Relaxed structures: I41md TaP(101) on Imma Ca3GeO(110)

4 cells of TaP(101) on 2 of Ca3GeO(110), with [010] along [001]; the film is strained by +0.5% and −2.8% in the plane and +0.9% along its normal. The learned potential PET-MAD placed the film on the substrate, for up to three pairs of terminations. DFT then relaxed up to 6 Å on each side of the interface, with the rest of the substrate held and the rest of the film rigid, and the same atoms of each slab alone.

The interface (54 Ca, 18 Ge, 18 O, 32 P and 32 Ta atoms), relaxed in r2SCAN+rVV10:
154
Lattice="-3.3475 5.7697 0 -9.9448 -5.7697 0 0 0 50.4" pbc="T T F"
O -3.311 5.613 6.836
Ca -2.651 3.784 7.571
Ca -1.782 0.26 7.741
Ca -8.615 -4.565 7.771
Ca -8.481 0.918 7.852
Ca -5.13 1.256 7.943
Ge -9.687 -1.805 8.012
Ge -6.911 3.677 7.979
Ca -6.562 -1.841 8.119
O -3.294 1.864 9.033
O -6.657 -3.849 9.174
Ca -10.179 -0.079 10.446
Ca -11.454 -3.15 10.457
Ca -3.532 -0.044 10.491
Ge -6.633 0.027 10.557
Ca -8.189 2.637 10.616
Ca -4.834 3.106 10.553
Ge -3.358 5.761 10.599
Ca -8.207 -2.819 10.664
O -9.972 -1.925 11.924
O -3.315 -1.906 11.92
Ca -11.768 -1.043 13.126
Ca -5.122 -1.043 13.126
Ge -6.63 -3.837 13.244
Ca -8.443 -0.712 13.244
Ca -1.797 -0.712 13.244
Ge -3.332 1.933 13.244
Ca -9.804 -3.76 13.363
Ca -6.505 2.01 13.363
O -9.941 -5.768 14.599
O -6.642 0.002 14.599
Ca -6.78 -2.005 15.836
Ca -3.481 3.764 15.836
Ge -9.953 -1.929 15.954
Ca -11.488 0.716 15.954
Ca -4.842 0.716 15.954
Ge -6.655 3.841 15.954
Ca -8.163 1.048 16.073
Ca -1.517 1.048 16.073
O -6.627 -3.845 17.309
O -3.328 1.925 17.309
Ca -8.438 -2.967 18.546
Ca -5.139 2.802 18.546
Ge -9.947 -5.761 18.665
Ca -11.759 -2.636 18.665
Ca -5.113 -2.636 18.665
Ge -6.648 0.009 18.665
Ca -9.822 0.086 18.783
Ca -3.175 0.086 18.783
O -9.959 -1.922 20.02
O -3.312 -1.922 20.02
Ca -10.096 -3.929 21.256
Ca -6.797 1.84 21.256
Ca -8.158 -1.208 21.375
Ge -9.971 1.917 21.375
Ge -3.325 1.917 21.375
Ca -4.859 4.562 21.375
Ca -11.48 -0.876 21.493
Ca -4.833 -0.876 21.493
O -9.943 -5.769 22.73
O -6.644 0.001 22.73
Ca -8.455 0.878 23.966
Ca -1.809 0.878 23.966
Ca -8.43 -4.56 24.085
Ge -9.964 -1.915 24.085
Ge -3.318 -1.915 24.085
Ca -5.131 1.21 24.085
Ca -6.492 -1.838 24.203
Ca -3.193 3.931 24.203
O -6.64 -3.842 25.444
O -3.354 1.935 25.422
Ca -10.131 -0.111 26.621
Ge -9.907 -5.744 26.787
Ca -8.273 -2.893 26.828
Ge -6.66 0.013 26.773
Ca -3.508 -0.011 26.758
Ca -8.221 2.73 26.78
Ca -1.594 2.717 26.819
Ca -4.923 2.975 26.842
O -9.927 -1.89 28.095
O -3.381 -1.945 28.161
Ca -8.246 -0.757 29.228
Ge -3.19 2.068 29.24
Ca -1.731 -0.847 29.337
Ge -6.577 -3.779 29.512
Ca -5.066 -1.058 29.639
Ca -11.596 -0.931 29.583
Ca -6.552 1.896 29.603
Ca -9.916 -3.707 29.687
O -6.765 0.012 30.998
P -9.493 -1.508 31.533
P -3.435 0.01 31.543
P -7.73 -4.367 31.598
P -5.154 2.998 31.585
Ta -6.999 -1.994 32.125
Ta -8.643 0.903 32.105
Ta -2.793 2.367 32.072
Ta -1.142 -0.519 32.347
Ta -5.53 0.778 32.815
Ta -3.821 -2.083 32.903
Ta -9.646 -3.544 32.977
Ta -11.34 -0.649 32.967
P -5.769 -3.213 33.908
P -7.459 -0.335 33.935
P -1.677 1.171 33.999
P -3.288 3.936 33.998
P -4.335 -0.432 34.716
P -5.994 2.423 34.718
P -8.452 -4.77 34.793
P -10.12 -1.877 34.788
Ta -7.742 -2.435 35.301
Ta -1.949 -0.993 35.309
Ta -9.421 0.46 35.302
Ta -3.641 1.881 35.344
Ta -10.437 -3.988 36.117
Ta -4.632 -2.55 36.072
Ta -12.109 -1.109 36.116
Ta -6.305 0.333 36.084
P -6.573 -3.677 37.182
P -8.247 -0.793 37.182
P -2.438 0.65 37.182
P -4.112 3.535 37.182
P -9.25 -5.231 37.965
P -10.924 -2.346 37.965
P -5.114 -0.903 37.965
P -6.788 1.982 37.965
Ta -8.555 -2.897 38.517
Ta -2.745 -1.455 38.517
Ta -10.228 -0.013 38.517
Ta -4.419 1.43 38.517
Ta -5.412 -3.005 39.308
Ta -7.086 -0.12 39.308
Ta -1.276 1.322 39.308
Ta -2.95 4.207 39.308
P -7.375 -4.142 40.34
P -9.049 -1.257 40.34
P -3.239 0.186 40.34
P -4.913 3.071 40.34
P -5.906 -1.366 41.228
P -0.096 0.077 41.228
P -7.579 1.519 41.228
P -1.77 2.962 41.228
Ta -9.304 -3.335 41.753
Ta -3.494 -1.892 41.753
Ta -10.977 -0.45 41.753
Ta -5.168 0.992 41.753
Ta -6.304 -3.524 42.379
Ta -7.978 -0.639 42.379
Ta -2.168 0.803 42.379
Ta -3.842 3.688 42.379
P -8.07 -4.548 43.617
P -9.743 -1.663 43.617
P -3.934 -0.221 43.617
P -5.608 2.664 43.617

The slab of Imma Ca3GeO(110) alone (54 Ca, 18 Ge and 18 O atoms), relaxed in r2SCAN+rVV10:
90
Lattice="-3.3475 5.7697 0 -9.9448 -5.7697 0 0 0 38.4" pbc="T T F"
O -3.311 5.613 7.37
Ca -2.651 3.784 8.105
Ca -8.615 -4.565 8.306
Ca -1.782 0.26 8.276
Ca -8.481 0.918 8.387
Ge -9.687 -1.805 8.546
Ca -5.13 1.256 8.477
Ge -6.911 3.677 8.514
Ca -6.562 -1.841 8.653
O -3.294 1.864 9.567
O -6.657 -3.849 9.708
Ca -11.454 -3.15 10.991
Ca -10.179 -0.079 10.981
Ca -3.532 -0.044 11.026
Ge -6.633 0.027 11.091
Ca -4.834 3.106 11.087
Ge -3.358 5.761 11.133
Ca -8.207 -2.819 11.198
Ca -8.189 2.637 11.15
O -9.972 -1.925 12.459
O -3.315 -1.906 12.454
Ca -11.768 -1.043 13.66
Ca -5.122 -1.043 13.66
Ge -6.63 -3.837 13.778
Ca -8.443 -0.712 13.778
Ca -1.797 -0.712 13.778
Ge -3.332 1.933 13.778
Ca -9.804 -3.76 13.897
Ca -6.505 2.01 13.897
O -9.941 -5.768 15.133
O -6.642 0.002 15.133
Ca -6.78 -2.005 16.37
Ca -3.481 3.764 16.37
Ge -9.953 -1.929 16.489
Ca -11.488 0.716 16.489
Ca -4.842 0.716 16.489
Ge -6.655 3.841 16.489
Ca -8.163 1.048 16.607
Ca -1.517 1.048 16.607
O -6.627 -3.845 17.844
O -3.328 1.925 17.844
Ca -8.438 -2.967 19.08
Ca -5.139 2.802 19.08
Ge -9.947 -5.761 19.199
Ca -11.759 -2.636 19.199
Ca -5.113 -2.636 19.199
Ge -6.648 0.009 19.199
Ca -9.822 0.086 19.317
Ca -3.175 0.086 19.317
O -9.959 -1.922 20.554
O -3.312 -1.922 20.554
Ca -10.096 -3.929 21.791
Ca -6.797 1.84 21.791
Ca -8.158 -1.208 21.909
Ge -9.971 1.917 21.909
Ge -3.325 1.917 21.909
Ca -4.859 4.562 21.909
Ca -11.48 -0.876 22.027
Ca -4.833 -0.876 22.027
O -9.943 -5.769 23.264
O -6.644 0.001 23.264
Ca -8.455 0.878 24.501
Ca -1.809 0.878 24.501
Ca -8.43 -4.56 24.619
Ge -9.964 -1.915 24.619
Ge -3.318 -1.915 24.619
Ca -5.131 1.21 24.619
Ca -6.492 -1.838 24.738
Ca -3.193 3.931 24.738
O -6.628 -3.835 25.952
O -3.344 1.937 25.959
Ca -11.472 -3.103 27.247
Ca -10.068 -0.041 27.202
Ge -6.636 0.013 27.27
Ca -3.6 -0.045 27.304
Ge -0.04 0.004 27.343
Ca -8.132 -2.729 27.408
Ca -8.178 2.623 27.419
Ca -4.882 3.035 27.368
O -9.947 -1.894 28.686
O -6.641 3.784 28.85
Ca -11.727 -0.996 29.765
Ge -10.222 1.743 29.835
Ca -1.861 -0.695 29.94
Ge -3.053 2.062 29.885
Ca -9.818 -3.712 30.002
Ca -8.341 -0.557 30.093
Ca -5.975 1.665 30.119
Ca -5.253 -1.608 30.341
O -6.518 -0.116 31.035

The strained slab of I41md TaP(101) alone (32 P and 32 Ta atoms), relaxed in r2SCAN+rVV10:
64
Lattice="-3.3475 5.7697 0 -9.9448 -5.7697 0 0 0 25.6" pbc="T T F"
P -7.697 -4.308 6.8
P -9.37 -1.423 6.8
P -3.561 0.019 6.8
P -5.235 2.904 6.8
Ta -7.05 -2.005 7.419
Ta -1.241 -0.563 7.419
Ta -8.723 0.88 7.419
Ta -2.914 2.322 7.419
Ta -9.69 -3.537 8.102
Ta -3.88 -2.094 8.102
Ta -11.364 -0.652 8.102
Ta -5.554 0.791 8.102
P -5.816 -3.217 9.177
P -7.49 -0.332 9.177
P -1.681 1.11 9.177
P -3.355 3.995 9.177
P -8.512 -4.781 9.963
P -10.185 -1.896 9.963
P -4.376 -0.454 9.963
P -6.05 2.431 9.963
Ta -7.806 -2.444 10.516
Ta -1.997 -1.001 10.516
Ta -9.48 0.441 10.516
Ta -3.671 1.883 10.516
Ta -10.493 -4.003 11.306
Ta -4.684 -2.561 11.306
Ta -12.167 -1.118 11.306
Ta -6.358 0.324 11.306
P -6.628 -3.688 12.395
P -8.301 -0.803 12.395
P -2.492 0.639 12.395
P -4.166 3.524 12.395
P -9.304 -5.241 13.177
P -10.978 -2.356 13.177
P -5.168 -0.914 13.177
P -6.842 1.971 13.177
Ta -8.609 -2.908 13.729
Ta -2.799 -1.465 13.729
Ta -10.282 -0.023 13.729
Ta -4.473 1.419 13.729
Ta -5.466 -3.016 14.52
Ta -7.14 -0.131 14.52
Ta -1.33 1.312 14.52
Ta -3.004 4.197 14.52
P -7.429 -4.152 15.553
P -9.103 -1.267 15.553
P -3.293 0.175 15.553
P -4.967 3.06 15.553
P -5.96 -1.376 16.441
P -0.15 0.067 16.441
P -7.633 1.509 16.441
P -1.824 2.951 16.441
Ta -9.358 -3.345 16.966
Ta -3.549 -1.903 16.966
Ta -11.031 -0.46 16.966
Ta -5.222 0.982 16.966
Ta -6.358 -3.535 17.591
Ta -8.032 -0.65 17.591
Ta -2.222 0.793 17.591
Ta -3.896 3.678 17.591
P -8.124 -4.558 18.829
P -9.797 -1.674 18.829
P -3.988 -0.231 18.829
P -5.662 2.654 18.829

The interface (54 Ca, 18 Ge, 18 O, 32 P and 32 Ta atoms), relaxed in r2SCAN+rVV10:
154
Lattice="-3.3475 5.7697 0 -9.9448 -5.7697 0 0 0 50.4" pbc="T T F"
O -3.311 5.613 7.114
Ca -2.651 3.784 7.849
Ca -8.615 -4.565 8.05
Ca -1.782 0.26 8.02
Ca -8.481 0.918 8.131
Ca -5.13 1.256 8.221
Ge -9.687 -1.805 8.29
Ge -6.911 3.677 8.258
Ca -6.562 -1.841 8.397
O -3.294 1.864 9.311
O -6.657 -3.849 9.452
Ca -11.454 -3.15 10.735
Ca -10.179 -0.079 10.725
Ge -6.633 0.027 10.835
Ca -3.532 -0.044 10.77
Ca -4.834 3.106 10.831
Ca -8.207 -2.819 10.942
Ca -8.189 2.637 10.895
Ge -3.358 5.761 10.877
O -9.972 -1.925 12.202
O -3.315 -1.906 12.198
Ca -11.768 -1.043 13.404
Ca -5.122 -1.043 13.404
Ge -6.63 -3.837 13.522
Ca -8.443 -0.712 13.522
Ca -1.797 -0.712 13.522
Ge -3.332 1.933 13.522
Ca -9.804 -3.76 13.641
Ca -6.505 2.01 13.641
O -9.941 -5.768 14.877
O -6.642 0.002 14.877
Ca -6.78 -2.005 16.114
Ca -3.481 3.764 16.114
Ge -9.953 -1.929 16.233
Ca -11.488 0.716 16.233
Ca -4.842 0.716 16.233
Ge -6.655 3.841 16.233
Ca -8.163 1.048 16.351
Ca -1.517 1.048 16.351
O -6.627 -3.845 17.588
O -3.328 1.925 17.588
Ca -8.438 -2.967 18.824
Ca -5.139 2.802 18.824
Ge -9.947 -5.761 18.943
Ca -11.759 -2.636 18.943
Ca -5.113 -2.636 18.943
Ge -6.648 0.009 18.943
Ca -9.822 0.086 19.061
Ca -3.175 0.086 19.061
O -9.959 -1.922 20.298
O -3.312 -1.922 20.298
Ca -10.096 -3.929 21.535
Ca -6.797 1.84 21.535
Ca -8.158 -1.208 21.653
Ge -9.971 1.917 21.653
Ge -3.325 1.917 21.653
Ca -4.859 4.562 21.653
Ca -11.48 -0.876 21.771
Ca -4.833 -0.876 21.771
O -9.943 -5.769 23.008
O -6.644 0.001 23.008
Ca -8.455 0.878 24.245
Ca -1.809 0.878 24.245
Ca -8.43 -4.56 24.363
Ge -9.964 -1.915 24.363
Ge -3.318 -1.915 24.363
Ca -5.131 1.21 24.363
Ca -6.492 -1.838 24.482
Ca -3.193 3.931 24.482
O -6.648 -3.826 25.717
O -3.342 1.943 25.716
Ca -8.289 -2.779 27.022
Ca -3.572 -0.053 27.013
Ca -10.181 -0.041 26.961
Ge -6.641 0.063 26.952
Ge -9.938 -5.743 27.058
Ca -8.213 2.693 27.136
Ca -1.599 2.711 27.119
Ca -4.939 3.022 27.079
O -9.936 -1.845 28.409
O -6.585 3.834 28.456
Ge -6.711 -3.813 29.446
Ca -8.083 -0.773 29.481
Ge -3.093 2.069 29.535
Ca -1.665 -0.585 29.616
Ca -9.821 -3.583 29.912
Ca -11.498 -0.833 29.898
Ca -6.02 1.769 29.941
Ca -4.799 -1.605 30.111
O -6.401 -0.318 30.88
P -7.567 -3.438 31.682
P -3.588 1.009 31.662
P -9.412 -0.489 31.819
P -5.236 3.757 31.835
P -10.333 -4.965 32.379
P -7.8 2.319 32.441
P -11.978 -2.066 32.484
P -6.243 -0.542 32.519
Ta -9.635 -2.612 33.127
Ta -3.819 -1.129 33.166
Ta -11.336 0.272 33.181
Ta -5.501 1.757 33.23
Ta -6.475 -2.705 33.803
Ta -2.359 1.608 33.83
Ta -4.026 4.509 33.841
Ta -8.201 0.215 33.85
P -8.392 -3.798 34.966
P -10.075 -0.944 34.976
P -4.256 0.524 34.996
P -5.949 3.435 35.002
P -6.957 -1.033 35.706
P -1.131 0.41 35.717
P -8.625 1.861 35.724
P -2.81 3.289 35.715
Ta -10.38 -3.033 36.299
Ta -4.588 -1.583 36.307
Ta -12.053 -0.141 36.299
Ta -6.251 1.302 36.306
Ta -7.245 -3.129 37.088
Ta -8.918 -0.244 37.088
Ta -3.109 1.198 37.088
Ta -4.783 4.083 37.088
P -9.19 -4.268 38.169
P -10.864 -1.383 38.169
P -5.054 0.06 38.169
P -6.728 2.945 38.169
P -7.789 -1.524 38.961
P -1.979 -0.081 38.961
P -9.462 1.361 38.961
P -3.653 2.804 38.961
Ta -11.205 -3.506 39.457
Ta -5.396 -2.064 39.457
Ta -12.879 -0.621 39.457
Ta -7.07 0.821 39.457
Ta -8.061 -3.612 40.34
Ta -9.735 -0.727 40.34
Ta -3.925 0.716 40.34
Ta -5.599 3.601 40.34
P -10.057 -4.766 41.256
P -11.731 -1.881 41.256
P -5.922 -0.439 41.256
P -7.596 2.446 41.256
P -8.56 -1.973 42.332
P -2.751 -0.531 42.332
P -10.234 0.912 42.332
P -4.425 2.354 42.332
Ta -6.096 -2.468 42.657
Ta -7.77 0.416 42.657
Ta -1.96 1.859 42.657
Ta -3.634 4.744 42.657
Ta -9.097 -4.207 43.325
Ta -10.771 -1.322 43.325
Ta -4.961 0.12 43.325
Ta -6.635 3.005 43.325

The strained slab of I41md TaP(101) alone (32 P and 32 Ta atoms), relaxed in r2SCAN+rVV10:
64
Lattice="-3.3475 5.7697 0 -9.9448 -5.7697 0 0 0 25.6" pbc="T T F"
P -7.504 -3.258 7.03
P -9.178 -0.373 7.03
P -3.369 1.07 7.03
P -5.043 3.954 7.03
P -10.27 -4.862 7.753
P -11.944 -1.977 7.753
P -6.134 -0.535 7.753
P -7.808 2.35 7.753
Ta -9.545 -2.514 8.317
Ta -3.736 -1.071 8.317
Ta -11.219 0.371 8.317
Ta -5.41 1.813 8.317
Ta -6.42 -2.628 9.091
Ta -8.094 0.257 9.091
Ta -2.285 1.699 9.091
Ta -3.959 4.584 9.091
P -8.369 -3.759 10.199
P -10.043 -0.874 10.199
P -4.233 0.568 10.199
P -5.907 3.453 10.199
P -6.92 -0.99 11.005
P -1.11 0.453 11.005
P -8.593 1.895 11.005
P -2.784 3.337 11.005
Ta -10.357 -2.986 11.562
Ta -4.548 -1.544 11.562
Ta -12.031 -0.101 11.562
Ta -6.222 1.341 11.562
Ta -7.228 -3.094 12.35
Ta -8.902 -0.209 12.35
Ta -3.092 1.233 12.35
Ta -4.766 4.118 12.35
P -9.173 -4.233 13.431
P -10.847 -1.348 13.431
P -5.038 0.095 13.431
P -6.711 2.98 13.431
P -7.772 -1.489 14.223
P -1.963 -0.046 14.223
P -9.446 1.396 14.223
P -3.636 2.839 14.223
Ta -11.189 -3.471 14.719
Ta -5.379 -2.029 14.719
Ta -12.862 -0.586 14.719
Ta -7.053 0.856 14.719
Ta -8.044 -3.577 15.601
Ta -9.718 -0.692 15.601
Ta -3.909 0.751 15.601
Ta -5.582 3.636 15.601
P -10.041 -4.731 16.517
P -11.714 -1.847 16.517
P -5.905 -0.404 16.517
P -7.579 2.481 16.517
P -8.543 -1.938 17.594
P -2.734 -0.496 17.594
P -10.217 0.947 17.594
P -4.408 2.389 17.594
Ta -6.079 -2.434 17.919
Ta -7.753 0.451 17.919
Ta -1.944 1.894 17.919
Ta -3.617 4.779 17.919
Ta -9.08 -4.172 18.587
Ta -10.754 -1.287 18.587
Ta -4.945 0.155 18.587
Ta -6.618 3.04 18.587

The interface (54 Ca, 18 Ge, 18 O, 32 P and 32 Ta atoms), relaxed in r2SCAN+rVV10:
154
Lattice="-3.3475 5.7697 0 -9.9448 -5.7697 0 0 0 51.2" pbc="T T F"
Ca -2.88 3.487 6.892
Ca -8.518 -4.513 7.008
Ge -9.963 -1.896 6.958
Ca -7.123 -1.424 7.169
O -6.804 -3.586 8.195
O -3.251 1.999 8.366
Ca -3.367 -0.02 9.205
Ca -10 -0.093 9.273
Ca -11.312 -3.203 9.463
Ca -8.254 2.61 9.473
Ge -3.311 5.631 9.516
Ge -6.574 0.044 9.664
Ca -4.757 2.848 9.748
Ca -8.107 -2.813 9.855
O -6.659 3.83 10.791
O -9.931 -1.913 10.935
Ca -11.752 -1.048 12.075
Ca -5.073 -1.013 12.085
Ca -1.778 -0.712 12.178
Ca -8.447 -0.686 12.264
Ge -9.962 1.93 12.283
Ge -3.303 1.899 12.307
Ca -9.804 -3.76 12.351
Ca -6.505 2.01 12.351
O -9.941 -5.768 13.588
O -6.642 0.002 13.588
Ca -6.78 -2.005 14.825
Ca -3.481 3.764 14.825
Ge -9.953 -1.929 14.943
Ca -11.488 0.716 14.943
Ca -4.842 0.716 14.943
Ge -6.655 3.841 14.943
Ca -8.163 1.048 15.062
Ca -1.517 1.048 15.062
O -6.627 -3.845 16.298
O -3.328 1.925 16.298
Ca -8.438 -2.967 17.535
Ca -5.139 2.802 17.535
Ge -9.947 -5.761 17.653
Ca -11.759 -2.636 17.653
Ca -5.113 -2.636 17.653
Ge -6.648 0.009 17.653
Ca -9.822 0.086 17.772
Ca -3.175 0.086 17.772
O -9.959 -1.922 19.008
O -3.312 -1.922 19.008
Ca -10.096 -3.929 20.245
Ca -6.797 1.84 20.245
Ca -8.158 -1.208 20.363
Ge -9.971 1.917 20.363
Ge -3.325 1.917 20.363
Ca -4.859 4.562 20.363
Ca -11.48 -0.876 20.482
Ca -4.833 -0.876 20.482
O -9.943 -5.769 21.719
O -6.644 0.001 21.719
Ca -8.455 0.878 22.955
Ca -1.809 0.878 22.955
Ca -8.43 -4.56 23.074
Ge -9.964 -1.915 23.074
Ge -3.318 -1.915 23.074
Ca -5.131 1.21 23.074
Ca -6.492 -1.838 23.192
Ca -3.193 3.931 23.192
O -6.629 -3.846 24.429
O -3.33 1.924 24.429
Ca -9.989 -0.127 25.524
Ca -3.342 -0.118 25.59
Ge -0.066 -0.015 25.611
Ge -6.678 0.027 25.69
Ca -8.215 2.663 25.769
Ca -8.268 -2.943 26.02
Ca -1.545 2.651 26.021
Ca -4.89 2.866 25.96
O -3.341 -1.938 27.147
O -9.966 -1.715 27.08
Ca -5.201 -0.91 28.104
Ca -11.774 -0.539 28.097
Ge -6.638 -3.728 28.472
Ca -8.42 -0.777 28.489
Ca -1.768 -0.7 28.493
Ge -3.354 2.008 28.491
Ca -6.838 2.001 28.777
O -3.341 5.55 29.605
O -6.482 -0.102 29.711
Ca -9.957 -4.057 30.459
Ca -4.654 0.847 30.837
Ca -6.598 -2.082 31.1
Ca -2.913 4.053 31.112
Ge -6.446 3.803 31.396
P -10.532 -2.37 32.722
P -12.208 0.501 32.775
P -6.439 1.887 32.79
P -4.75 -0.959 32.859
P -7.861 -0.856 33.506
P -2.055 0.636 33.466
P -9.548 2.039 33.512
P -3.731 3.453 33.635
Ta -8.576 -3.18 34.133
Ta -10.244 -0.293 34.127
Ta -4.402 1.16 34.171
Ta -6.072 4.053 34.164
Ta -5.901 -1.648 34.913
Ta -7.578 1.257 34.878
Ta -1.728 2.699 34.885
Ta -3.442 5.601 34.876
P -9.769 -1.949 35.989
P -3.96 -0.516 36.003
P -11.454 0.931 35.985
P -5.65 2.377 36.002
P -7.098 -0.396 36.764
P -1.279 1.05 36.767
P -8.764 2.484 36.766
P -2.949 3.938 36.764
Ta -7.791 -2.732 37.327
Ta -9.469 0.153 37.322
Ta -3.651 1.601 37.321
Ta -5.325 4.484 37.332
Ta -10.92 -2.614 38.118
Ta -5.111 -1.171 38.118
Ta -12.594 0.271 38.118
Ta -6.784 1.713 38.118
P -8.966 -1.49 39.199
P -3.157 -0.048 39.199
P -10.64 1.395 39.199
P -4.831 2.837 39.199
P -10.37 -4.23 39.992
P -12.044 -1.345 39.992
P -6.235 0.098 39.992
P -7.908 2.983 39.992
Ta -6.953 -2.247 40.488
Ta -8.627 0.637 40.488
Ta -2.818 2.08 40.488
Ta -4.491 4.965 40.488
Ta -10.096 -2.145 41.37
Ta -4.287 -0.702 41.37
Ta -11.77 0.74 41.37
Ta -5.96 2.183 41.37
P -8.103 -0.985 42.286
P -2.293 0.458 42.286
P -9.776 1.9 42.286
P -3.967 3.343 42.286
P -9.597 -3.783 43.363
P -11.271 -0.898 43.363
P -5.461 0.544 43.363
P -7.135 3.429 43.363
Ta -6.254 -1.841 43.688
Ta -7.928 1.044 43.688
Ta -2.119 2.486 43.688
Ta -3.793 5.371 43.688
Ta -9.065 -1.541 44.356
Ta -3.256 -0.098 44.356
Ta -10.739 1.344 44.356
Ta -4.929 2.786 44.356

The slab of Imma Ca3GeO(110) alone (54 Ca, 18 Ge and 18 O atoms), relaxed in r2SCAN+rVV10:
90
Lattice="-3.3475 5.7697 0 -9.9448 -5.7697 0 0 0 38.4" pbc="T T F"
Ge -9.963 -1.896 7.142
Ca -2.88 3.487 7.076
Ca -8.518 -4.513 7.192
Ca -7.123 -1.424 7.353
O -6.804 -3.586 8.379
O -3.251 1.999 8.55
Ca -3.367 -0.02 9.389
Ca -10 -0.093 9.457
Ca -11.312 -3.203 9.647
Ca -8.254 2.61 9.657
Ge -3.311 5.631 9.7
Ge -6.574 0.044 9.848
Ca -4.757 2.848 9.932
Ca -8.107 -2.813 10.039
O -6.659 3.83 10.976
O -9.931 -1.913 11.12
Ca -11.752 -1.048 12.259
Ca -5.073 -1.013 12.269
Ca -8.447 -0.686 12.448
Ca -1.778 -0.712 12.362
Ca -9.804 -3.76 12.535
Ge -9.962 1.93 12.467
Ge -3.303 1.899 12.491
Ca -6.505 2.01 12.535
O -9.941 -5.768 13.772
O -6.642 0.002 13.772
Ca -6.78 -2.005 15.008
Ca -3.481 3.764 15.008
Ge -9.953 -1.929 15.127
Ca -11.488 0.716 15.127
Ca -4.842 0.716 15.127
Ge -6.655 3.841 15.127
Ca -8.163 1.048 15.245
Ca -1.517 1.048 15.245
O -6.627 -3.845 16.482
O -3.328 1.925 16.482
Ca -8.438 -2.967 17.719
Ca -5.139 2.802 17.719
Ge -9.947 -5.761 17.837
Ca -11.759 -2.636 17.837
Ca -5.113 -2.636 17.837
Ge -6.648 0.009 17.837
Ca -9.822 0.086 17.956
Ca -3.175 0.086 17.956
O -9.959 -1.922 19.192
O -3.312 -1.922 19.192
Ca -10.096 -3.929 20.429
Ca -6.797 1.84 20.429
Ca -8.158 -1.208 20.547
Ge -9.971 1.917 20.547
Ge -3.325 1.917 20.547
Ca -4.859 4.562 20.547
Ca -11.48 -0.876 20.666
Ca -4.833 -0.876 20.666
O -9.943 -5.769 21.902
O -6.644 0.001 21.902
Ca -8.455 0.878 23.139
Ca -1.809 0.878 23.139
Ca -8.43 -4.56 23.258
Ge -9.964 -1.915 23.258
Ge -3.318 -1.915 23.258
Ca -5.131 1.21 23.258
Ca -6.492 -1.838 23.376
Ca -3.193 3.931 23.376
O -6.629 -3.846 24.613
O -3.33 1.924 24.613
Ca -3.365 -0.128 25.748
Ca -10.065 -0.088 25.848
Ge -6.654 0.005 25.924
Ge -0.017 0.023 25.895
Ca -8.177 2.644 25.946
Ca -1.545 2.662 26.022
Ca -8.205 -2.862 26.111
Ca -4.858 2.912 26.141
O -3.319 -1.923 27.255
O -9.942 -1.901 27.422
Ca -5.089 -0.925 28.351
Ge -6.671 -3.861 28.548
Ca -11.838 -0.881 28.455
Ca -8.313 -0.689 28.69
Ca -1.889 -0.649 28.686
Ge -3.344 2.097 28.704
Ca -9.918 -3.802 28.981
Ca -6.646 2.039 28.956
O -3.401 5.724 29.826
O -6.444 -0.215 29.989
Ca -6.154 -2.339 31.02
Ca -4.734 0.734 31.203
Ge -3.299 -1.897 31.257
Ca -3.789 4.268 31.317
